Relaxed structures from a DFT study of PF3 adsorbed on Si-terminated Mo3Si(110)

They can include metastable forms and reference structures, such as a clean host or a free molecule. Learned potentials proposed many of the starting structures, and made any amorphous part.

A slab (F3Mo48PSi24), relaxed in rev-vdW-DF2 with the first 32 atoms held:
76
Lattice="11.9807 0 0 -3.9936 11.2955 0 0 0 22.5" pbc="T T F"
Si 5.99 0 6
Si 9.984 1.412 6
Si 1.997 2.824 6
Si 5.99 4.236 6
Si -1.997 5.648 6
Si 1.997 7.06 6
Si 5.99 8.472 6
Si -1.997 9.884 6
Mo 0.499 0.706 6.865
Mo 3.494 0.706 6.865
Mo -0.499 3.53 6.865
Mo 8.486 3.53 6.865
Mo 4.493 6.354 6.865
Mo 7.488 6.354 6.865
Mo 0.499 9.178 6.865
Mo 3.494 9.178 6.865
Mo 7.987 0.706 7.729
Mo 5.99 2.118 7.729
Mo 3.994 3.53 7.729
Mo 1.997 4.942 7.729
Mo 0 6.354 7.729
Mo -1.997 7.766 7.729
Mo 7.987 9.178 7.729
Mo 5.99 10.589 7.729
Mo 1.498 2.118 8.594
Mo 10.483 2.118 8.594
Mo 6.489 4.942 8.594
Mo 9.485 4.942 8.594
Mo 2.496 7.766 8.594
Mo 5.491 7.766 8.594
Mo -1.498 10.589 8.594
Mo 1.498 10.589 8.594
Si 0.01 0.011 9.432
Si 3.98 1.406 9.441
Si 7.995 2.837 9.432
Si -0.003 4.232 9.446
Si 4.002 5.661 9.435
Si 7.986 7.045 9.441
Si 0.01 8.483 9.435
Si 3.985 9.871 9.432
Mo 9.421 0.616 10.318
Mo 6.548 0.793 10.316
Mo 5.429 3.444 10.316
Mo 2.526 3.625 10.319
Mo 1.44 6.272 10.309
Mo -1.418 6.414 10.32
Mo -2.556 9.09 10.316
Mo 6.552 9.262 10.316
Mo 1.992 0.705 11.163
Mo -0.012 2.107 11.157
Mo 9.978 3.515 11.157
Mo 7.988 4.937 11.163
Mo 5.999 6.358 11.158
Mo 4 7.774 11.159
Mo 2.003 9.186 11.159
Mo 0.001 10.6 11.158
Mo 4.445 2.064 12.115
Mo 7.53 2.178 12.109
Mo 3.562 5.03 12.062
Mo 8.451 7.703 12.115
Mo -0.438 7.859 12.063
Mo 4.444 10.52 12.099
Mo 7.531 10.65 12.11
Mo 0.422 4.832 12.275
Si 6.033 0.071 12.687
Si 9.938 1.347 12.69
Si 2.044 2.879 12.683
Si 5.947 4.173 12.686
Si -1.96 5.71 12.683
Si 1.943 6.982 12.667
Si 6.044 8.536 12.687
Si -2.04 9.822 12.686
P 0.437 4.854 14.64
F -0.373 3.712 15.384
F 1.784 4.714 15.464
F -0.14 6.079 15.464

A slab (F3Mo48PSi24), relaxed in rev-vdW-DF2 with the first 32 atoms held:
76
Lattice="11.9807 0 0 -3.9936 11.2955 0 0 0 22.5" pbc="T T F"
Si 5.99 0 6
Si 9.984 1.412 6
Si 1.997 2.824 6
Si 5.99 4.236 6
Si -1.997 5.648 6
Si 1.997 7.06 6
Si 5.99 8.472 6
Si -1.997 9.884 6
Mo 0.499 0.706 6.865
Mo 3.494 0.706 6.865
Mo -0.499 3.53 6.865
Mo 8.486 3.53 6.865
Mo 4.493 6.354 6.865
Mo 7.488 6.354 6.865
Mo 0.499 9.178 6.865
Mo 3.494 9.178 6.865
Mo 7.987 0.706 7.729
Mo 5.99 2.118 7.729
Mo 3.994 3.53 7.729
Mo 1.997 4.942 7.729
Mo 0 6.354 7.729
Mo -1.997 7.766 7.729
Mo 7.987 9.178 7.729
Mo 5.99 10.589 7.729
Mo 1.498 2.118 8.594
Mo 10.483 2.118 8.594
Mo 6.489 4.942 8.594
Mo 9.485 4.942 8.594
Mo 2.496 7.766 8.594
Mo 5.491 7.766 8.594
Mo -1.498 10.589 8.594
Mo 1.498 10.589 8.594
Si 0.003 0.004 9.446
Si 3.986 1.399 9.432
Si 8.001 2.83 9.441
Si -0.009 4.225 9.432
Si 4.002 5.66 9.432
Si 7.977 7.048 9.435
Si 0.002 8.487 9.441
Si 3.986 9.87 9.435
Mo 9.454 0.611 10.32
Mo 6.552 0.792 10.316
Mo 5.433 3.443 10.316
Mo 2.56 3.62 10.319
Mo 1.435 6.27 10.316
Mo -1.438 6.441 10.316
Mo -2.575 9.117 10.32
Mo 6.547 9.259 10.31
Mo 2.003 0.721 11.156
Mo 0.012 2.128 11.156
Mo 9.989 3.531 11.163
Mo 7.986 4.932 11.159
Mo 5.984 6.345 11.159
Mo 3.988 7.757 11.159
Mo 1.988 9.173 11.159
Mo 0 10.594 11.163
Mo 4.45 2.057 12.109
Mo 7.535 2.172 12.115
Mo 0.456 4.882 12.109
Mo 3.543 5.011 12.099
Mo 8.425 7.673 12.063
Mo -0.464 7.828 12.114
Mo 4.426 10.501 12.063
Mo 7.565 10.7 12.273
Si 6.034 0.062 12.686
Si 9.936 1.357 12.682
Si 2.043 2.889 12.69
Si 5.948 4.164 12.687
Si -1.953 5.71 12.686
Si 1.943 6.996 12.687
Si 6.045 8.549 12.667
Si -2.034 9.82 12.683
P 7.555 10.694 14.64
F 0.375 0.548 15.375
F 8.137 9.477 15.472
F 6.209 10.834 15.466
